Relaxed structures from a DFT study of benzene adsorbed on TiN(111), with a full layer of O in the places of the next N, and H on one O in three

They can include metastable forms and reference structures, such as a clean host or a free molecule. Learned potentials proposed many of the starting structures, and made any amorphous part.

A slab (C6H10N36O24Ti48), relaxed in r2SCAN+rVV10 with the first 48 atoms held:
124
Lattice="10.3475 0 0 -5.1737 8.9612 0 0 0 31" pbc="T T F"
O 1.725 0 5
O 6.898 0 5
O -0.862 1.494 5
O 4.311 1.494 5
O 1.725 2.987 5
O 6.898 2.987 5
O -0.862 4.481 5
O 4.311 4.481 5
O -3.449 5.974 5
O 1.725 5.974 5
O -0.862 7.468 5
O 4.311 7.468 5
Ti 3.449 0 5.95
Ti 8.623 0 5.95
Ti 0.862 1.494 5.95
Ti 6.036 1.494 5.95
Ti -1.725 2.987 5.95
Ti 3.449 2.987 5.95
Ti 0.862 4.481 5.95
Ti 6.036 4.481 5.95
Ti -1.725 5.974 5.95
Ti 3.449 5.974 5.95
Ti -4.311 7.468 5.95
Ti 0.862 7.468 5.95
N 0 0 7.17
N 5.174 0 7.17
N 2.587 1.494 7.17
N 7.761 1.494 7.17
N 0 2.987 7.17
N 5.174 2.987 7.17
N -2.587 4.481 7.17
N 2.587 4.481 7.17
N 0 5.974 7.17
N 5.174 5.974 7.17
N -2.587 7.468 7.17
N 2.587 7.468 7.17
Ti 1.725 0 8.389
Ti 6.898 0 8.389
Ti -0.862 1.494 8.389
Ti 4.311 1.494 8.389
Ti 1.725 2.987 8.389
Ti 6.898 2.987 8.389
Ti -0.862 4.481 8.389
Ti 4.311 4.481 8.389
Ti -3.449 5.974 8.389
Ti 1.725 5.974 8.389
Ti -0.862 7.468 8.389
Ti 4.311 7.468 8.389
N 0.861 1.497 9.616
N 6.034 1.498 9.616
N -1.72 2.987 9.616
N 3.454 2.988 9.616
N 0.86 4.477 9.614
N 6.034 4.477 9.614
N -1.726 5.978 9.616
N 3.447 5.978 9.616
N -4.308 7.468 9.616
N 0.866 7.468 9.616
N -1.727 8.958 9.614
N 3.447 8.957 9.614
Ti 5.174 0 10.838
Ti 10.346 -0.001 10.838
Ti 2.586 1.494 10.838
Ti 7.76 1.493 10.838
Ti 2.586 4.479 10.838
Ti 7.761 4.478 10.837
Ti 0 5.973 10.838
Ti 5.171 5.973 10.837
Ti 0.001 2.989 10.857
Ti 5.175 2.989 10.858
Ti -2.586 7.47 10.858
Ti 2.588 7.47 10.857
N -0.857 1.502 12.068
N 4.316 1.502 12.069
N 1.712 2.987 12.07
N 6.885 2.987 12.07
N -0.856 4.469 12.07
N 4.318 4.47 12.07
N -3.445 5.981 12.067
N 1.729 5.982 12.069
N -0.874 7.468 12.069
N 4.298 7.468 12.07
N -3.443 8.951 12.069
N 1.731 8.95 12.069
Ti 6.078 1.424 13.248
Ti 3.368 2.988 13.249
Ti 8.541 2.987 13.249
Ti 3.49 5.904 13.249
Ti 3.489 0.07 13.259
Ti 8.663 0.072 13.255
Ti 0.904 1.421 13.251
Ti 0.904 4.551 13.256
Ti 6.079 4.554 13.258
Ti -1.684 5.905 13.252
Ti 0.779 7.468 13.251
Ti 5.956 7.469 13.252
O 2.586 1.492 14.274
O 7.759 1.491 14.275
O 2.585 4.478 14.276
O 7.758 4.476 14.274
O 0 5.97 14.274
O 5.171 5.97 14.274
O -2.589 7.464 14.348
O 0 8.959 14.274
O 5.17 8.96 14.274
O -0.002 2.984 14.384
O 5.172 2.984 14.384
O 2.585 7.465 14.384
H -0.007 2.978 15.346
H 5.17 2.978 15.346
H -2.594 7.453 15.316
H 2.582 7.46 15.346
H 4.506 0.078 17.284
H 2.197 0.967 17.281
H -2.206 5.04 17.285
H 5.832 5.928 17.282
C -2.374 6.109 17.323
C -3.674 6.608 17.322
H -0.282 6.595 17.285
C -1.292 6.985 17.324
C -3.891 7.983 17.321
C -1.51 8.36 17.323
H 5.447 8.373 17.281
C -2.809 8.859 17.321

A slab (C6H10N36O24Ti48), relaxed in r2SCAN+rVV10 with the first 48 atoms held:
124
Lattice="10.3475 0 0 -5.1737 8.9612 0 0 0 31" pbc="T T F"
O 1.725 0 5
O 6.898 0 5
O -0.862 1.494 5
O 4.311 1.494 5
O 1.725 2.987 5
O 6.898 2.987 5
O -0.862 4.481 5
O 4.311 4.481 5
O -3.449 5.974 5
O 1.725 5.974 5
O -0.862 7.468 5
O 4.311 7.468 5
Ti 3.449 0 5.95
Ti 8.623 0 5.95
Ti 0.862 1.494 5.95
Ti 6.036 1.494 5.95
Ti -1.725 2.987 5.95
Ti 3.449 2.987 5.95
Ti 0.862 4.481 5.95
Ti 6.036 4.481 5.95
Ti -1.725 5.974 5.95
Ti 3.449 5.974 5.95
Ti -4.311 7.468 5.95
Ti 0.862 7.468 5.95
N 0 0 7.17
N 5.174 0 7.17
N 2.587 1.494 7.17
N 7.761 1.494 7.17
N 0 2.987 7.17
N 5.174 2.987 7.17
N -2.587 4.481 7.17
N 2.587 4.481 7.17
N 0 5.974 7.17
N 5.174 5.974 7.17
N -2.587 7.468 7.17
N 2.587 7.468 7.17
Ti 1.725 0 8.389
Ti 6.898 0 8.389
Ti -0.862 1.494 8.389
Ti 4.311 1.494 8.389
Ti 1.725 2.987 8.389
Ti 6.898 2.987 8.389
Ti -0.862 4.481 8.389
Ti 4.311 4.481 8.389
Ti -3.449 5.974 8.389
Ti 1.725 5.974 8.389
Ti -0.862 7.468 8.389
Ti 4.311 7.468 8.389
N 0.861 1.498 9.616
N 6.035 1.497 9.616
N -1.72 2.988 9.616
N 3.454 2.988 9.616
N 0.861 4.477 9.613
N 6.034 4.477 9.614
N -1.726 5.978 9.615
N 3.448 5.978 9.616
N -4.308 7.468 9.616
N 0.866 7.468 9.616
N -1.727 8.958 9.613
N 3.447 8.958 9.614
Ti 0 0 10.838
Ti 5.173 -0.001 10.837
Ti 2.587 1.493 10.838
Ti 7.76 1.494 10.838
Ti -2.587 4.48 10.838
Ti 2.587 4.478 10.837
Ti -0.002 5.973 10.837
Ti 5.173 5.973 10.838
Ti 0.001 2.99 10.858
Ti 5.175 2.99 10.857
Ti -2.585 7.47 10.857
Ti 2.588 7.47 10.858
N -0.858 1.501 12.069
N 4.316 1.502 12.068
N 1.712 2.988 12.069
N 6.886 2.987 12.069
N -0.855 4.47 12.07
N 4.318 4.47 12.07
N -3.444 5.983 12.068
N 1.729 5.981 12.066
N -0.876 7.468 12.069
N 4.299 7.469 12.069
N -3.442 8.95 12.069
N 1.732 8.952 12.069
Ti 0.905 1.425 13.248
Ti 3.368 2.989 13.249
Ti 8.542 2.989 13.248
Ti -1.683 5.904 13.249
Ti 0.783 7.47 13.248
Ti 3.49 0.072 13.256
Ti 8.664 0.07 13.264
Ti 6.077 1.422 13.251
Ti 0.905 4.555 13.258
Ti 6.079 4.551 13.255
Ti 3.491 5.907 13.251
Ti 5.953 7.468 13.25
O 0.002 0 14.271
O 2.586 1.491 14.276
O 7.759 1.494 14.273
O 2.585 4.478 14.275
O 7.759 4.478 14.275
O -0.001 5.972 14.275
O 5.175 5.97 14.273
O -0.003 8.959 14.274
O -0.001 2.985 14.384
O 5.173 2.985 14.384
O -2.588 7.465 14.384
O 2.583 7.464 14.35
H -0.004 2.981 15.346
H 5.17 2.981 15.346
H 2.541 7.423 15.319
H -2.588 7.458 15.346
H 5.926 0.01 17.309
H 10.212 0.013 17.25
C 8.071 0.167 17.316
H 8.068 1.249 17.274
H 2.898 5.261 17.302
C 2.9 6.344 17.335
H 0.755 6.497 17.328
H 5.04 6.499 17.265
C 1.692 7.04 17.349
C 4.104 7.042 17.312
C 1.692 8.432 17.338
C 4.101 8.432 17.303

A slab (C6H10N36O24Ti48), relaxed in r2SCAN+rVV10 with the first 48 atoms held:
124
Lattice="10.3475 0 0 -5.1737 8.9612 0 0 0 31" pbc="T T F"
O 1.725 0 5
O 6.898 0 5
O -0.862 1.494 5
O 4.311 1.494 5
O 1.725 2.987 5
O 6.898 2.987 5
O -0.862 4.481 5
O 4.311 4.481 5
O -3.449 5.974 5
O 1.725 5.974 5
O -0.862 7.468 5
O 4.311 7.468 5
Ti 3.449 0 5.95
Ti 8.623 0 5.95
Ti 0.862 1.494 5.95
Ti 6.036 1.494 5.95
Ti -1.725 2.987 5.95
Ti 3.449 2.987 5.95
Ti 0.862 4.481 5.95
Ti 6.036 4.481 5.95
Ti -1.725 5.974 5.95
Ti 3.449 5.974 5.95
Ti -4.311 7.468 5.95
Ti 0.862 7.468 5.95
N 0 0 7.17
N 5.174 0 7.17
N 2.587 1.494 7.17
N 7.761 1.494 7.17
N 0 2.987 7.17
N 5.174 2.987 7.17
N -2.587 4.481 7.17
N 2.587 4.481 7.17
N 0 5.974 7.17
N 5.174 5.974 7.17
N -2.587 7.468 7.17
N 2.587 7.468 7.17
Ti 1.725 0 8.389
Ti 6.898 0 8.389
Ti -0.862 1.494 8.389
Ti 4.311 1.494 8.389
Ti 1.725 2.987 8.389
Ti 6.898 2.987 8.389
Ti -0.862 4.481 8.389
Ti 4.311 4.481 8.389
Ti -3.449 5.974 8.389
Ti 1.725 5.974 8.389
Ti -0.862 7.468 8.389
Ti 4.311 7.468 8.389
N 0.86 1.498 9.616
N 6.034 1.497 9.616
N -1.72 2.988 9.616
N 3.453 2.987 9.616
N 0.86 4.478 9.614
N 6.034 4.477 9.613
N -1.727 5.978 9.616
N 3.447 5.978 9.616
N -4.308 7.468 9.616
N 0.866 7.468 9.616
N -1.727 8.958 9.614
N 3.447 8.958 9.613
Ti 0 0 10.837
Ti 2.585 1.494 10.838
Ti 7.76 1.494 10.838
Ti 2.586 4.478 10.838
Ti 7.759 4.479 10.838
Ti -0.003 5.973 10.839
Ti 5.173 5.973 10.837
Ti -0.002 8.96 10.838
Ti 0 2.99 10.858
Ti 5.174 2.989 10.858
Ti -2.586 7.47 10.857
Ti 2.587 7.47 10.858
N -0.859 1.502 12.069
N 4.315 1.502 12.068
N 1.711 2.987 12.07
N 6.885 2.987 12.069
N -0.857 4.47 12.07
N 4.317 4.469 12.069
N -3.446 5.983 12.068
N 1.727 5.981 12.068
N -0.876 7.467 12.071
N 4.298 7.468 12.067
N -3.444 8.95 12.069
N 1.729 8.95 12.069
Ti 0.902 1.424 13.248
Ti 3.367 2.987 13.249
Ti 8.54 2.989 13.248
Ti -1.685 5.903 13.249
Ti 3.488 5.907 13.247
Ti 3.488 0.072 13.255
Ti 8.661 0.069 13.259
Ti 6.077 1.422 13.25
Ti 0.905 4.553 13.258
Ti 6.076 4.552 13.256
Ti 0.781 7.469 13.256
Ti 5.951 7.468 13.25
O 5.166 0 14.271
O 2.584 1.49 14.275
O 7.759 1.493 14.273
O 2.586 4.477 14.275
O 7.757 4.478 14.276
O -0.006 5.967 14.272
O 5.171 5.971 14.275
O 5.171 8.958 14.275
O -0.003 2.984 14.385
O 5.171 2.985 14.384
O -2.591 7.465 14.384
O 2.587 7.467 14.351
H -0.016 2.97 15.346
H 5.167 2.983 15.346
H 2.627 7.438 15.32
H -2.609 7.465 15.346
H 1.913 5.158 17.149
H -0.127 6.557 17.117
C 0.844 7.023 17.231
H 5.235 0.06 17.252
C 1.99 6.233 17.253
H 4.14 6.22 17.343
C 0.952 8.407 17.304
C 7.378 0.044 17.396
H 7.465 1.123 17.417
C 3.245 6.831 17.354
C 3.352 8.218 17.423
H 4.329 8.684 17.467

A slab (C6H10N36O24Ti48), relaxed in rev-vdW-DF2 with the first 48 atoms held:
124
Lattice="10.362 0 0 -5.181 8.9737 0 0 0 31.0434" pbc="T T F"
O 1.727 0 5.007
O 6.908 0 5.007
O -0.863 1.496 5.007
O 4.317 1.496 5.007
O 1.727 2.991 5.007
O 6.908 2.991 5.007
O -0.863 4.487 5.007
O 4.317 4.487 5.007
O -3.454 5.982 5.007
O 1.727 5.982 5.007
O -0.863 7.479 5.007
O 4.317 7.479 5.007
Ti 3.454 0 5.958
Ti 8.635 0 5.958
Ti 0.863 1.496 5.958
Ti 6.045 1.496 5.958
Ti -1.727 2.991 5.958
Ti 3.454 2.991 5.958
Ti 0.863 4.487 5.958
Ti 6.045 4.487 5.958
Ti -1.727 5.982 5.958
Ti 3.454 5.982 5.958
Ti -4.317 7.479 5.958
Ti 0.863 7.479 5.958
N 0 0 7.18
N 5.181 0 7.18
N 2.591 1.496 7.18
N 7.772 1.496 7.18
N 0 2.991 7.18
N 5.181 2.991 7.18
N -2.591 4.487 7.18
N 2.591 4.487 7.18
N 0 5.982 7.18
N 5.181 5.982 7.18
N -2.591 7.479 7.18
N 2.591 7.479 7.18
Ti 1.727 0 8.401
Ti 6.908 0 8.401
Ti -0.863 1.496 8.401
Ti 4.317 1.496 8.401
Ti 1.727 2.991 8.401
Ti 6.908 2.991 8.401
Ti -0.863 4.487 8.401
Ti 4.317 4.487 8.401
Ti -3.454 5.982 8.401
Ti 1.727 5.982 8.401
Ti -0.863 7.479 8.401
Ti 4.317 7.479 8.401
N 0.862 1.5 9.629
N 6.043 1.5 9.629
N -1.723 2.992 9.629
N 3.458 2.993 9.629
N 0.861 4.483 9.627
N 6.043 4.484 9.627
N -1.728 5.987 9.629
N 3.452 5.987 9.629
N -4.314 7.479 9.629
N 0.867 7.479 9.629
N -1.729 8.971 9.627
N 3.452 8.97 9.627
Ti -0.001 0 10.853
Ti 5.182 0.001 10.852
Ti 2.59 1.497 10.852
Ti 7.77 1.495 10.853
Ti 0.001 2.993 10.873
Ti 5.182 2.994 10.872
Ti -2.589 4.486 10.853
Ti 2.59 4.486 10.853
Ti 0 5.982 10.853
Ti 5.179 5.983 10.852
Ti -2.59 7.48 10.873
Ti 2.591 7.48 10.873
N -0.859 1.504 12.083
N 4.323 1.506 12.082
N 1.714 2.991 12.085
N 6.895 2.992 12.085
N -0.857 4.476 12.085
N 4.324 4.476 12.085
N -3.45 5.991 12.083
N 1.731 5.991 12.083
N -0.875 7.478 12.082
N 4.305 7.478 12.085
N -3.449 8.964 12.082
N 1.733 8.963 12.085
Ti 3.492 0.068 13.269
Ti 8.675 0.071 13.273
Ti 0.906 1.425 13.268
Ti 6.084 1.425 13.268
Ti 3.373 2.991 13.267
Ti 8.554 2.99 13.266
Ti 0.903 4.559 13.273
Ti 6.087 4.56 13.275
Ti -1.688 5.916 13.27
Ti 3.493 5.912 13.266
Ti 0.78 7.479 13.268
Ti 5.966 7.479 13.273
O 10.358 0 14.3
O 2.589 1.492 14.302
O 7.769 1.493 14.302
O 2.588 4.484 14.302
O 7.77 4.482 14.299
O -0.001 5.981 14.302
O 5.176 5.979 14.297
O -0.004 8.971 14.302
O -0.002 2.988 14.41
O 5.179 2.99 14.41
O -2.591 7.476 14.377
O 2.589 7.475 14.41
H -0.005 2.982 15.382
H 5.175 2.982 15.383
H -2.547 7.511 15.359
H 2.584 7.469 15.382
H 2.167 0.621 17.318
H -0.882 8.314 17.31
H 7.264 4.621 17.444
H -0.924 5.827 17.367
C -1.86 6.386 17.411
C -4.255 7.827 17.424
C -1.835 7.785 17.379
H 5.173 8.391 17.394
C -3.035 8.506 17.385
C -3.081 5.712 17.451
H 5.13 5.903 17.461
C 6.085 6.432 17.459

A slab (C6H10N36O24Ti48), relaxed in vdW-DF2 with the first 48 atoms held:
124
Lattice="10.6041 0 0 -5.3021 9.1834 0 0 0 31.7688" pbc="T T F"
O 1.768 0 5.124
O 7.069 0 5.124
O -0.883 1.531 5.124
O 4.418 1.531 5.124
O 1.768 3.061 5.124
O 7.069 3.061 5.124
O -0.883 4.592 5.124
O 4.418 4.592 5.124
O -3.535 6.122 5.124
O 1.768 6.122 5.124
O -0.883 7.653 5.124
O 4.418 7.653 5.124
Ti 3.534 0 6.098
Ti 8.837 0 6.098
Ti 0.883 1.531 6.098
Ti 6.186 1.531 6.098
Ti -1.768 3.061 6.098
Ti 3.534 3.061 6.098
Ti 0.883 4.592 6.098
Ti 6.186 4.592 6.098
Ti -1.768 6.122 6.098
Ti 3.534 6.122 6.098
Ti -4.418 7.653 6.098
Ti 0.883 7.653 6.098
N 0 0 7.348
N 5.302 0 7.348
N 2.651 1.531 7.348
N 7.953 1.531 7.348
N 0 3.061 7.348
N 5.302 3.061 7.348
N -2.651 4.592 7.348
N 2.651 4.592 7.348
N 0 6.122 7.348
N 5.302 6.122 7.348
N -2.651 7.653 7.348
N 2.651 7.653 7.348
Ti 1.768 0 8.597
Ti 7.069 0 8.597
Ti -0.883 1.531 8.597
Ti 4.418 1.531 8.597
Ti 1.768 3.061 8.597
Ti 7.069 3.061 8.597
Ti -0.883 4.592 8.597
Ti 4.418 4.592 8.597
Ti -3.535 6.122 8.597
Ti 1.768 6.122 8.597
Ti -0.883 7.653 8.597
Ti 4.418 7.653 8.597
N 0.882 1.535 9.852
N 6.184 1.536 9.852
N -1.762 3.062 9.852
N 3.54 3.062 9.852
N 0.881 4.587 9.851
N 6.183 4.588 9.851
N -1.769 6.127 9.852
N 3.533 6.127 9.853
N -4.414 7.654 9.852
N 0.889 7.654 9.852
N -1.77 9.18 9.85
N 3.532 9.179 9.851
Ti 0 -0.001 11.097
Ti 5.304 0 11.096
Ti 2.651 1.531 11.096
Ti 7.952 1.53 11.097
Ti 0.002 3.064 11.133
Ti 5.304 3.064 11.132
Ti -2.65 4.59 11.097
Ti 2.65 4.59 11.097
Ti 0 6.121 11.097
Ti 5.301 6.122 11.097
Ti -2.649 7.656 11.132
Ti 2.652 7.656 11.133
N -0.88 1.537 12.365
N 4.423 1.539 12.364
N 1.756 3.061 12.367
N 7.058 3.061 12.366
N -0.878 4.582 12.366
N 4.424 4.582 12.366
N -3.531 6.128 12.364
N 1.771 6.129 12.365
N -0.892 7.653 12.362
N 4.408 7.653 12.367
N -3.53 9.175 12.364
N 1.773 9.174 12.366
Ti 3.581 0.081 13.582
Ti 8.884 0.083 13.586
Ti 0.934 1.449 13.58
Ti 6.233 1.449 13.579
Ti 3.441 3.063 13.579
Ti 8.744 3.061 13.578
Ti 0.931 4.675 13.587
Ti 6.236 4.677 13.589
Ti -1.721 6.044 13.579
Ti 3.582 6.042 13.578
Ti 0.788 7.655 13.58
Ti 6.095 7.655 13.584
O 10.601 -0.001 14.609
O 2.651 1.528 14.61
O 7.952 1.528 14.611
O 2.649 4.59 14.611
O 7.952 4.588 14.608
O -0.001 6.12 14.611
O 5.299 6.118 14.606
O -0.003 9.181 14.611
O -0.001 3.058 14.724
O 5.301 3.059 14.724
O -2.647 7.652 14.689
O 2.649 7.65 14.724
H 5.295 3.048 15.694
H -0.005 3.054 15.694
H 2.642 7.645 15.694
H -2.603 7.67 15.663
H 2.057 0.653 17.779
H 7.343 4.868 17.818
C -3.26 5.95 17.839
H -1.107 6.102 17.839
H 5.196 6.117 17.78
C 6.135 6.655 17.817
C -2.038 8.049 17.841
C -4.465 8.056 17.806
H -1.099 8.587 17.825
H 5.205 8.601 17.759
C -3.251 8.754 17.818
C -2.044 6.645 17.851
